Relaxed crystal structures

RaCu2O4 (Fmmm), relaxed in r2SCAN+U:
{"group": "Fmmm", "cell": {"a": 5.364, "b": 7.335, "c": 11.816}, "sites": [["Ra", "4a", 0, 0, 0], ["Cu", "8c", 0, 0.25, 0.25], ["O", "16j", 0.25, 0.25, 0.1458]]}

RaCu2O4 (Cmmm), relaxed in r2SCAN+U:
{"group": "Cmmm", "cell": {"a": 5.369, "b": 7.348, "c": 5.889}, "sites": [["Ra", "2a", 0, 0, 0], ["Cu", "4j", 0, 0.2587, 0.5], ["O", "8m", 0.25, 0.25, 0.2913]]}
